Relaxed surfaces of BiVO4 (P3221)

Miller indices refer to the conventional cell with roughly a = 7.3 Å, c = 6.8 Å. A slab's termination, or an adsorbate's site, needn't be the most stable one. Unless it was free, the lattice is the bulk crystal's, which may come from another functional.

A (01-11) slab (18 Bi, 72 O and 18 V atoms), relaxed in PBEsol with the first 38 atoms held:
108
Lattice="9.9478 0 0 4.5717 13.6022 0 0 0 28.4098" pbc="T T F"
Bi 10.152 3.941 11.897
Bi 7.464 10.742 11.897
O 7.57 0.032 12.563
Bi 5.94 4.349 12.624
O 4.882 6.834 12.563
Bi 13.2 11.151 12.624
O 1.946 5.247 12.807
O 9.205 12.048 12.807
O 8.865 5.168 13.12
O 6.177 11.969 13.12
O 6.439 2.373 13.332
O 3.751 9.174 13.332
V 7.713 1.308 13.7
O 9.221 2.126 13.667
V 5.025 8.109 13.7
O 6.533 8.927 13.667
O 4.255 4.122 13.953
O 11.515 10.923 13.953
V 2.62 4.516 14.205
V 9.88 11.317 14.205
O 1.696 3.111 14.457
O 8.956 9.912 14.457
O 6.697 5.06 14.743
V 8.356 5.494 14.709
O 4.009 11.861 14.743
V 5.668 12.295 14.709
O 1.298 0.341 15.077
O 8.558 7.142 15.077
O 7.565 0.722 15.29
O 4.877 7.523 15.29
O 2.612 5.511 15.602
O 9.872 12.312 15.602
Bi 10.259 2.124 15.786
O 9.333 4.661 15.847
Bi 7.571 8.926 15.786
O 6.645 11.462 15.847
Bi 4.776 5.748 16.513
Bi 12.036 12.549 16.513
Bi 5.762 1.728 7.896
O 10.613 4.763 7.904
O 7.999 11.715 7.969
Bi 1.427 2.722 8.189
O 7.263 3.409 8.273
Bi 8.77 9.412 8.304
O 1.971 0.474 8.385
O 4.31 3.18 8.378
O 9.215 7.25 8.39
O 11.252 10.16 8.403
O 4.82 10.519 8.442
V 10.357 6.111 8.962
V 7.709 13.002 8.972
O 4.653 0.359 9.123
O 11.816 6.904 9.24
O 9.651 2.273 9.344
O 7.047 9.201 9.484
V 8.008 2.675 9.603
V 5.341 9.592 9.639
O 6.997 1.225 9.673
O 4.448 8.097 9.73
V 3.885 3.662 10.036
V 11.107 10.435 10.009
O 2.18 3.245 10.127
O 9.472 9.896 10.306
O 4.105 5.262 10.373
O 9.862 5.483 10.48
O 11.24 12.109 10.452
O 7.529 12.495 10.603
Bi 3.082 7.31 11.048
O 7.916 3.507 11.059
O 12.245 9.626 11.052
O 4.822 2.82 11.156
O 5.305 10.461 11.174
Bi 5.658 0.135 11.291
Bi 7.938 12.867 17.128
O 2.14 1.734 17.249
O 6.636 7.044 17.19
Bi 10.399 6.169 17.373
O 9.394 8.497 17.352
O 9.195 0.202 17.483
O 6.223 0.179 17.773
O 3.782 7.017 17.921
O 8.392 10.964 17.947
O 10.931 4.005 18.04
O 11.214 10.614 18.071
V 2.212 2.951 18.428
O 3.731 3.776 18.391
V 9.653 9.864 18.354
O 8.808 5.866 18.655
V 7.156 6.374 18.714
O 6.22 12.737 18.679
O 6.144 4.901 18.803
V 4.455 12.992 18.837
O 13.57 11.545 18.984
O 3.988 0.031 19.31
O 11.417 6.7 19.254
V 5.747 0.388 19.42
V 3.085 7.132 19.47
O 6.896 7.372 19.94
O 5.9 1.949 20.002
O 2.099 2.236 20.036
O 9.795 9.565 19.993
O 3.123 8.76 20.056
Bi 4.867 4.095 20.186
Bi 11.919 10.569 20.158
O 9.866 0.257 20.29
O 11.083 12.867 20.383
Bi 2.19 0.211 20.525
O 3.825 5.991 20.519

A (21-30) slab (15 Bi, 60 O and 15 V atoms), relaxed in PBEsol with the first 36 atoms held:
90
Lattice="6.7438 0 0 0 19.3485 0 0 0 27.7664" pbc="T T F"
V 1.124 0.77 11.603
O 4.789 8.686 11.8
O 4.59 3.256 12.136
V 3.372 4.463 12.113
O 0.094 10.592 12.088
O 6.45 16.333 12.068
O 0.294 2.058 12.34
Bi 0 4.196 12.344
O 4.202 5.931 12.33
O 1.954 19.197 12.766
O 2.342 8.265 12.94
O 2.541 11.368 13.023
O 4.402 18.009 13.02
O 6.65 6.746 13.232
O 2.154 4.268 13.305
V 5.62 16.879 13.447
Bi 4.496 7.614 13.65
Bi 2.248 17.213 13.563
V 1.124 7.681 13.997
O 4.789 15.597 14.194
O 6.45 3.895 14.461
O 4.59 10.166 14.53
V 3.372 11.374 14.507
O 0.094 17.502 14.482
O 0.294 8.968 14.734
Bi 0 11.107 14.738
O 4.202 12.841 14.724
O 1.954 6.758 15.159
O 2.342 15.175 15.333
O 4.402 5.57 15.414
O 2.541 18.278 15.417
O 6.65 13.656 15.626
O 2.154 11.178 15.699
V 5.62 4.44 15.841
Bi 2.248 4.774 15.957
Bi 4.496 14.524 16.044
O 6.64 2.663 7.431
O 1.775 13.481 7.842
O 4.148 3.573 8.461
O 6.057 12.392 8.498
O 2.431 16.378 8.497
V 5.604 2.693 8.703
Bi 3.895 12.581 8.914
Bi 2.022 3.119 9.018
O 5.115 1.041 9.08
V 0.75 13.11 9.072
O 6.601 9.368 9.805
O 4.05 14.526 9.83
V 3.415 16.144 9.775
O 4.684 17.396 9.832
O 6.656 3.347 9.954
O 0.313 14.516 9.968
Bi 0.355 16.617 10.018
O 1.824 12.064 10.053
O 2.251 1.31 10.366
O 4.332 11.062 10.482
O 2.413 4.435 10.66
Bi 4.529 0.035 10.797
O 6.702 19.032 10.945
V 5.648 9.936 10.995
O 2.328 16.536 11.084
Bi 2.103 10.223 11.241
V 1.147 14.563 16.403
O 4.822 3.184 16.612
O 6.286 10.658 16.727
O 4.797 17.099 16.817
Bi 0.353 18.022 16.855
V 3.493 18.204 16.893
O 0.066 5.09 16.988
O 4.161 0.365 17.181
O 0.371 15.828 17.204
O 2.073 13.625 17.502
O 2.258 2.731 17.558
O 2.731 5.895 17.673
O 4.55 12.65 17.708
O 0.258 0.687 18.013
Bi 2.449 11.608 18.037
O 2.274 17.809 18.015
V 5.717 11.404 18.181
Bi 4.216 2.16 18.533
V 1.163 1.959 18.688
O 4.724 10.373 18.973
O 0.465 11.828 18.994
Bi 6.433 5.231 19.24
O 6.695 3.114 19.27
V 3.133 5.647 19.331
O 4.234 4.261 19.386
O 2.271 1.441 19.813
O 4.096 6.852 19.834
O 1.62 5.443 20.186

A (21-30) slab (24 Bi, 96 O and 24 V atoms), relaxed in PBEsol with the first 35 atoms held:
144
Lattice="6.7438 0 0 0 19.3485 0 0 0 34.9477" pbc="T T F"
O 2.342 15.175 15.333
O 4.402 5.57 15.414
O 2.541 18.278 15.417
O 6.65 13.656 15.626
O 2.154 11.178 15.699
V 5.62 4.44 15.841
Bi 2.248 4.774 15.957
Bi 4.496 14.524 16.044
V 1.124 14.591 16.391
O 4.789 3.158 16.588
O 0.094 5.064 16.876
O 6.45 10.805 16.855
O 4.59 17.076 16.923
V 3.372 18.284 16.901
O 4.202 0.403 17.118
O 0.294 15.878 17.128
Bi 0 18.017 17.132
O 1.954 13.669 17.553
O 2.342 2.737 17.727
O 2.541 5.84 17.811
O 4.402 12.481 17.808
O 6.65 1.218 18.019
O 2.154 18.089 18.093
V 5.62 11.351 18.235
Bi 4.496 2.086 18.437
Bi 2.248 11.684 18.35
V 1.124 2.152 18.784
O 4.789 10.068 18.981
O 6.45 17.715 19.249
O 4.59 4.638 19.317
V 3.372 5.845 19.294
O 0.094 11.974 19.269
O 0.294 3.44 19.522
Bi 0 5.578 19.526
O 4.202 7.313 19.512
O 6.512 2.537 7.52
O 1.689 13.37 7.703
O 5.972 12.314 8.41
O 2.535 16.224 8.528
O 4.029 3.281 8.675
V 5.477 2.353 8.782
Bi 3.798 12.376 8.774
O 5.028 0.675 8.95
V 0.66 13.073 8.947
Bi 1.881 2.978 9.061
O 4.019 14.221 9.786
O 0.223 14.533 9.777
V 3.522 15.876 9.781
O 4.866 17.068 9.839
O 6.6 9.43 9.886
O 1.707 12.055 9.966
Bi 0.503 16.572 10.037
O 6.508 2.837 10.128
O 2.156 1.17 10.277
O 4.209 10.991 10.427
Bi 4.413 19.041 10.719
O 2.131 4.208 10.803
V 5.545 9.956 11.024
O 2.507 16.287 11.12
O 6.545 19.044 11.081
Bi 1.919 10.251 11.257
V 1.115 0.678 11.612
O 4.742 8.654 11.767
O 6.644 16.187 12.087
O 4.515 3.22 12.204
V 3.248 4.373 12.154
O 4.007 5.903 12.182
O 6.65 10.694 12.167
Bi 6.624 3.952 12.287
O 2.086 18.968 12.493
O 0.615 1.938 12.605
O 2.138 8.27 12.822
O 2.443 11.403 13
O 4.543 17.9 12.963
O 6.489 6.724 13.255
V 5.751 16.773 13.416
O 2.227 4.248 13.472
Bi 4.366 7.506 13.56
Bi 2.366 17.071 13.643
V 1.007 7.655 13.958
O 4.825 15.559 14.178
O 6.429 3.859 14.476
O 4.539 10.191 14.494
V 3.321 11.395 14.479
O 0.194 17.405 14.474
O 0.25 8.955 14.746
Bi 6.673 11.081 14.722
O 4.159 12.861 14.716
O 1.94 6.739 15.052
O 1.942 1.262 19.97
O 2.355 9.667 20.058
O 4.209 19.167 20.225
O 6.661 8.088 20.343
O 2.497 12.739 20.281
O 2.151 5.633 20.466
V 5.51 18.13 20.624
Bi 2.066 18.553 20.692
Bi 4.491 8.987 20.81
V 1.144 9.021 21.1
O 4.919 16.743 21.329
O 4.568 11.446 21.6
O 6.58 5.288 21.708
V 3.383 12.667 21.728
O 6.644 18.909 21.678
O 0.298 10.255 21.892
Bi 6.684 12.393 21.975
O 4.267 14.057 22.026
O 2.027 8.108 22.222
O 2.168 16.632 22.223
O 4.378 6.702 22.544
O 2.231 0.185 22.698
O 0.109 14.778 22.792
V 5.631 5.671 23.061
Bi 2.252 6.135 23.116
O 2.231 12.451 23.063
Bi 4.787 15.817 23.401
V 1.271 15.877 23.41
O 4.939 4.296 23.721
O 6.164 11.94 23.952
O 4.518 18.194 23.955
Bi 0.253 19.295 23.988
V 3.307 0.029 24.113
O 6.727 6.403 24.249
O 0.246 17.001 24.201
O 4.113 1.478 24.401
O 2.477 15.111 24.435
O 2.335 4.073 24.676
O 2.762 7.286 24.804
O 0.302 2.052 24.945
O 4.897 14.179 25.034
Bi 2.713 13.093 25.182
O 2.112 19.012 25.261
V 5.937 12.818 25.425
Bi 4.26 3.375 25.632
V 1.204 3.254 25.742
O 0.768 13.237 26.072
O -0.001 4.349 26.429
O 4.269 5.511 26.407
V 3.19 6.917 26.438
O 4.967 11.918 26.371
Bi 6.443 6.472 26.475
O 2.277 2.629 26.843
O 4.195 8.065 27.006
O 1.711 6.677 27.313

A (10-10) slab (6 Bi, 24 O and 6 V atoms), relaxed in PBEsol with the first 14 atoms held:
36
Lattice="6.7438 0 0 0 7.313 0 0 0 26.9488" pbc="T T F"
V 3.372 5.695 11.208
O 6.65 0.904 11.518
Bi 0 5.518 11.514
Bi 4.496 1.862 11.629
O 4.59 4.561 11.625
V 1.124 2.038 11.935
O 0.294 3.496 12.21
O 2.154 5.901 12.399
O 1.954 1.547 13.336
O 6.45 5.926 13.613
O 4.402 0.508 13.965
V 5.62 6.893 14.738
Bi 2.248 7.247 14.738
O 0.094 0.508 15.512
O 6.599 2.567 7.42
O 4.106 3.938 7.859
V 5.573 3.266 8.496
Bi 2.059 3.478 8.672
O 6.72 4.312 9.359
O 5.006 2.08 9.619
O 2.479 5.236 9.819
O 2.313 2.305 10.653
O 4.182 7.154 10.957
O 4.855 5.883 15.837
O 2.381 1.563 16.212
O 2.386 5.91 16.871
O 4.125 3.496 17.396
Bi 0.27 1.63 17.59
V 3.389 1.98 17.598
O 4.659 0.85 17.824
O 0.189 4.313 17.979
Bi 4.343 5.574 17.961
V 1.288 5.576 18.221
O 0.339 7.025 18.491
O 2.213 1.968 18.799
O 2.449 5.273 19.392

A (10-12) slab (12 Bi, 48 O and 12 V atoms), relaxed in PBEsol with the first 32 atoms held:
72
Lattice="7.313 0 0 0 14.3499 0 0 0 27.4084" pbc="T T F"
O 0.508 9.089 11.504
O 7.153 0.019 11.679
Bi 1.862 13.617 11.747
O 4.561 13.576 11.662
O 5.204 4.546 11.816
V 5.695 6.172 11.891
Bi 3.59 3.169 12.216
V 6.893 10.344 12.216
V 5.695 0.167 12.541
O 5.204 1.793 12.616
Bi 1.862 7.072 12.685
O 7.153 6.319 12.753
O 4.561 7.112 12.77
O 0.508 11.599 12.928
O 2.244 1.06 13.233
O 5.926 9.741 13.478
O 2.27 5.357 13.931
O 5.901 14.038 14.176
O 4.165 3.499 14.481
O 0.904 7.986 14.638
Bi 5.518 8.026 14.723
O 3.496 8.779 14.655
O 1.547 13.305 14.792
V 2.038 0.581 14.867
V 3.237 4.754 15.192
Bi 7.247 11.929 15.192
V 2.038 8.926 15.518
O 1.547 10.553 15.593
O 3.496 0.729 15.729
O 0.904 1.522 15.746
Bi 5.518 1.481 15.661
O 4.165 6.009 15.904
O 1.905 12.515 7.361
O 2.698 2.009 7.909
O 3.404 5.394 8.637
O 1.408 10.128 8.638
O 4.64 0.331 8.806
V 2.046 11.793 8.773
O 0.615 4.809 9.06
V 3.441 1.494 9.22
Bi 5.29 4.638 9.16
Bi 0.028 8.848 9.414
O 3.698 11.845 9.374
V 1.921 5.686 9.54
O 1.529 7.373 9.507
Bi 5.46 12.913 9.727
O 1.063 12.628 9.941
O 4.259 2.938 10.033
O 5.787 6.607 10.225
O 2.367 0.938 10.468
O 5.985 10.86 10.904
O 2.272 5.37 11.207
O 5.928 9.728 16.201
O 2.328 4.238 16.504
O 6.023 14.16 16.941
O 2.13 8.491 17.184
O 0.602 12.16 17.375
O 4.719 2.47 17.467
Bi 1.803 2.185 17.682
O 5.185 7.726 17.902
V 5.578 9.412 17.868
O 0.041 3.253 18.035
Bi 3.685 6.251 17.995
Bi 1.633 10.46 18.248
V 7.098 13.604 18.188
O 4.272 10.29 18.349
O 0.984 0.417 18.603
V 5.703 3.305 18.635
O 5.065 4.97 18.771
O 7.061 9.704 18.772
O 6.355 13.089 19.499
O 5.561 2.584 20.047
